Relaxed surfaces of ReCu2Cl6 (P-3)

Miller indices refer to the conventional cell with roughly a = 6.3 Å, c = 5.9 Å. A slab's termination, or an adsorbate's site, needn't be the most stable one. Unless it was free, the lattice is the bulk crystal's, which may come from another functional.

A (0001) slab (24 Cl, 8 Cu and 4 Re atoms), relaxed in r2SCAN+rVV10:
36
Lattice="6.2039 0 0 -0.0297 10.6912 0 0 0 23.0811" pbc="T T F"
Cl 0.872 1.703 7.233
Cl 4.104 3.731 7.239
Cl 1.167 5.269 7.237
Cl 3.959 7.048 7.233
Cl 0.988 9.076 7.239
Cl 4.254 10.614 7.237
Cu 3.077 1.771 7.495
Cu 6.164 7.117 7.495
Re 6.198 0.003 8.625
Re 3.082 5.349 8.625
Cu -0.002 3.58 9.892
Cu 3.085 8.925 9.892
Cl 1.922 0.099 10.012
Cl 5.155 1.624 10.007
Cl 2.21 3.63 10.013
Cl 5.009 5.444 10.012
Cl 2.038 6.97 10.007
Cl 5.297 8.975 10.013
Cl 0.864 1.726 13.068
Cl 4.123 3.732 13.074
Cl 1.152 5.257 13.069
Cl 3.952 7.072 13.068
Cl 1.007 9.077 13.074
Cl 4.239 10.603 13.069
Cu 3.076 1.776 13.19
Cu 6.164 7.122 13.19
Re 6.197 0.007 14.456
Re 3.08 5.353 14.456
Cu -0.002 3.585 15.586
Cu 3.085 8.93 15.586
Cl 1.908 0.087 15.844
Cl 5.174 1.625 15.842
Cl 2.202 3.653 15.848
Cl 4.995 5.433 15.844
Cl 2.057 6.971 15.842
Cl 5.289 8.999 15.848

A (10-12) slab (60 Cl, 20 Cu and 10 Re atoms), relaxed in r2SCAN+rVV10:
90
Lattice="12.3758 0 0 0.067 12.1874 0 0 0 28.7764" pbc="T T F"
Cl 1.762 0.947 7.416
Cl 7.95 0.947 7.416
Cl 4.677 2.773 7.748
Cl 10.865 2.773 7.748
Cu 5.97 1.091 8.565
Cu 12.158 1.091 8.565
Cl 1.842 3.937 8.911
Cl 8.03 3.937 8.911
Re 3.041 1.883 9.175
Re 9.229 1.883 9.175
Cl 4.311 12.036 9.42
Cl 10.499 12.036 9.42
Cl 5.232 5.848 9.774
Cl 11.42 5.848 9.774
Cu 3.036 5.522 9.936
Cu 9.224 5.522 9.936
Cl 1.268 1.106 10.613
Cl 7.455 1.106 10.613
Cl 1.901 7.348 10.581
Cl 8.089 7.348 10.581
Cl 4.058 2.779 11.133
Cl 10.246 2.778 11.133
Cu 0.077 2.942 11.129
Cu 6.265 2.942 11.129
Cl 5.178 8.768 11.328
Cl 11.366 8.768 11.328
Re 6.178 6.669 11.79
Re 12.366 6.669 11.79
Cl 1.03 4.585 12.279
Cl 7.218 4.585 12.279
Cu 0.067 10.356 12.443
Cu 6.255 10.356 12.443
Cl 2.281 10.514 12.376
Cl 8.469 10.514 12.376
Cl 4.26 5.947 12.982
Cl 10.448 5.947 12.982
Cl 5.095 12.103 13.19
Cl 11.283 12.103 13.19
Cl 0.899 7.519 13.814
Cl 7.087 7.519 13.814
Cu 3.107 7.681 13.763
Cu 9.295 7.681 13.763
Cl 2.088 1.292 13.958
Cl 8.276 1.292 13.958
Re 3.182 11.385 14.388
Re 9.37 11.385 14.388
Cl 4.209 9.29 14.818
Cl 10.396 9.29 14.818
Cu 3.189 2.902 15.013
Cu 9.377 2.902 15.013
Cl 5.397 3.064 14.962
Cl 11.585 3.064 14.962
Cl 1.268 10.666 15.586
Cl 7.456 10.666 15.586
Cl 2.036 4.635 15.795
Cl 8.224 4.635 15.795
Cu 0.042 0.226 16.333
Cu 6.229 0.226 16.333
Cl 4.015 0.068 16.4
Cl 10.203 0.068 16.4
Cl 5.266 5.998 16.497
Cl 11.454 5.998 16.497
Re 0.118 3.914 16.986
Re 6.306 3.914 16.986
Cl 1.119 1.814 17.449
Cl 7.306 1.814 17.449
Cu 6.219 7.641 17.647
Cu 12.407 7.641 17.647
Cl 2.238 7.804 17.644
Cl 8.426 7.804 17.644
Cl 4.396 3.234 18.195
Cl 10.583 3.234 18.195
Cl 5.029 9.476 18.163
Cl 11.217 9.476 18.163
Cu 3.261 5.06 18.841
Cu 9.448 5.06 18.841
Cl 1.064 4.734 19.003
Cl 7.252 4.734 19.003
Cl 2.052 10.734 19.356
Cl 8.24 10.734 19.356
Re 3.255 8.699 19.601
Re 9.443 8.699 19.601
Cl 4.454 6.646 19.865
Cl 10.642 6.646 19.865
Cu 0.326 9.491 20.211
Cu 6.514 9.491 20.211
Cl 1.619 7.81 21.028
Cl 7.807 7.81 21.028
Cl 4.534 9.635 21.36
Cl 10.722 9.635 21.36

A (01-12) slab (60 Cl, 20 Cu and 10 Re atoms), relaxed in r2SCAN+rVV10:
90
Lattice="12.3459 0 0 -0.0313 12.2132 0 0 0 28.6883" pbc="T T F"
Cl 4.63 0.901 7.366
Cl 10.803 0.901 7.366
Cl 1.712 2.68 7.622
Cl 7.885 2.68 7.622
Cl 4.513 3.939 8.82
Cl 10.686 3.939 8.82
Cu 0.176 0.989 8.87
Cu 6.349 0.989 8.869
Re 3.407 1.886 9.128
Re 9.58 1.886 9.128
Cu 0.548 3.779 9.293
Cu 6.721 3.779 9.293
Cl 2.08 12.123 9.363
Cl 8.253 12.123 9.364
Cl 1.083 5.974 9.751
Cl 7.256 5.974 9.751
Cl 4.296 7.279 10.473
Cl 10.469 7.278 10.473
Cl 5.013 1.217 10.703
Cl 11.186 1.217 10.703
Cl 2.111 2.834 10.968
Cl 8.284 2.834 10.968
Cl 0.908 8.872 11.341
Cl 7.081 8.872 11.341
Cu 3.121 8.801 11.579
Cu 9.293 8.801 11.579
Re 0.042 6.708 11.741
Re 6.215 6.708 11.741
Cu 3.126 4.569 11.961
Cu 9.299 4.569 11.961
Cl 5.337 4.54 12.163
Cl 11.51 4.54 12.163
Cl 4.088 10.633 12.379
Cl 10.26 10.633 12.379
Cl 1.955 6.121 13.023
Cl 8.128 6.121 13.023
Cl 1.136 12.021 13.052
Cl 7.309 12.021 13.052
Cl 5.154 7.464 13.731
Cl 11.327 7.464 13.731
Cl 3.952 1.384 13.963
Cl 10.125 1.384 13.963
Cu 0.001 1.364 14.113
Cu 6.174 1.364 14.113
Re 3.037 11.431 14.344
Re 9.21 11.431 14.344
Cu 6.105 9.284 14.575
Cu 12.278 9.284 14.575
Cl 2.154 9.264 14.725
Cl 8.327 9.264 14.725
Cl 0.952 3.184 14.957
Cl 7.125 3.184 14.957
Cl 4.938 10.84 15.636
Cl 11.111 10.84 15.636
Cl 4.151 4.527 15.666
Cl 10.324 4.527 15.666
Cl 2.019 0.015 16.309
Cl 8.192 0.015 16.309
Cl 0.769 6.108 16.526
Cl 6.942 6.108 16.526
Cu 2.98 6.079 16.727
Cu 9.153 6.079 16.727
Re 6.064 3.94 16.947
Re 12.237 3.94 16.947
Cu 2.986 1.847 17.11
Cu 9.159 1.847 17.109
Cl 5.198 1.776 17.347
Cl 11.371 1.776 17.347
Cl 3.995 7.814 17.72
Cl 10.168 7.814 17.72
Cl 1.093 9.431 17.985
Cl 7.266 9.431 17.985
Cl 1.81 3.369 18.216
Cl 7.983 3.37 18.215
Cl 5.023 4.674 18.938
Cl 11.196 4.674 18.938
Cl 3.995 10.739 19.325
Cl 10.168 10.739 19.325
Cu 5.558 6.869 19.396
Cu 11.731 6.869 19.396
Re 2.699 8.762 19.56
Re 8.872 8.762 19.56
Cu 5.93 9.659 19.819
Cu 12.103 9.659 19.819
Cl 1.593 6.709 19.869
Cl 7.766 6.709 19.869
Cl 4.394 7.968 21.067
Cl 10.567 7.968 21.066
Cl 1.476 9.747 21.322
Cl 7.649 9.747 21.322
